Relaxed point defects in Ca2CuN2 (I4/mmm)

Each is one defect in a periodic cell, named by the atoms that it adds and removes. Nearby atoms may have rearranged, and its site needn't be the most stable one. Unless it was free, the lattice is the bulk crystal's, which may come from another functional.

One N vacancy (Ca24Cu12N23, net moment 10.3 μB), relaxed in r2SCAN:
59
Lattice="-7.0835 7.0835 0 -1.7709 -8.8543 6.1376 1.7709 8.8543 6.1376" pbc="T T T"
Cu 0 0 0.802
Cu -3.542 3.542 0.786
N -3.494 -0.001 2.579
N -3.542 3.542 2.592
N 0.001 3.494 2.579
N -7.085 3.589 2.579
N -3.589 7.085 2.579
Ca -1.859 -1.859 2.704
Ca -5.321 1.763 2.704
Ca -1.853 1.853 2.707
Ca -5.231 5.231 2.707
Ca -1.763 5.321 2.704
Ca -5.225 8.942 2.704
Ca -3.55 -3.55 5.015
Ca -7.09 -0.007 5.006
Ca -3.537 -0.003 4.999
Ca -7.086 3.547 4.999
Ca -3.542 3.542 5.022
Ca 0.003 3.537 4.999
Ca -3.547 7.086 4.999
Ca 0.007 7.09 5.006
Ca -3.534 10.633 5.015
N -1.771 -5.302 5.126
N -5.302 -1.771 5.126
N -1.753 -1.753 5.107
N -1.75 1.75 5.111
N -5.306 1.777 5.123
N -5.334 5.334 5.111
N -1.777 5.306 5.123
N -5.331 8.836 5.107
N -1.781 8.854 5.126
N -5.313 12.386 5.126
Ca 0 0 5.192
Cu -1.772 -5.347 6.92
Cu -5.347 -1.772 6.92
Cu -1.769 -1.769 6.912
Cu -5.3 1.784 6.916
Cu -1.767 1.767 6.915
Cu -5.317 5.317 6.915
Cu -1.784 5.3 6.916
Cu -5.314 8.853 6.912
Cu -1.736 8.855 6.92
Cu -5.312 12.431 6.92
N -1.777 -1.777 8.707
N -5.302 1.782 8.714
N -1.768 1.768 8.708
N -5.316 5.316 8.708
N -1.782 5.302 8.714
N -5.307 8.86 8.707
Ca -3.534 0.001 8.837
Ca -7.083 3.549 8.837
Ca -3.542 3.542 8.85
Ca -0.001 3.534 8.837
Ca -3.549 7.083 8.837
Ca 0 0 8.879
Ca -1.76 1.76 11.143
Ca -5.324 5.324 11.143
N 0 0 11.273
N -3.542 3.542 11.27
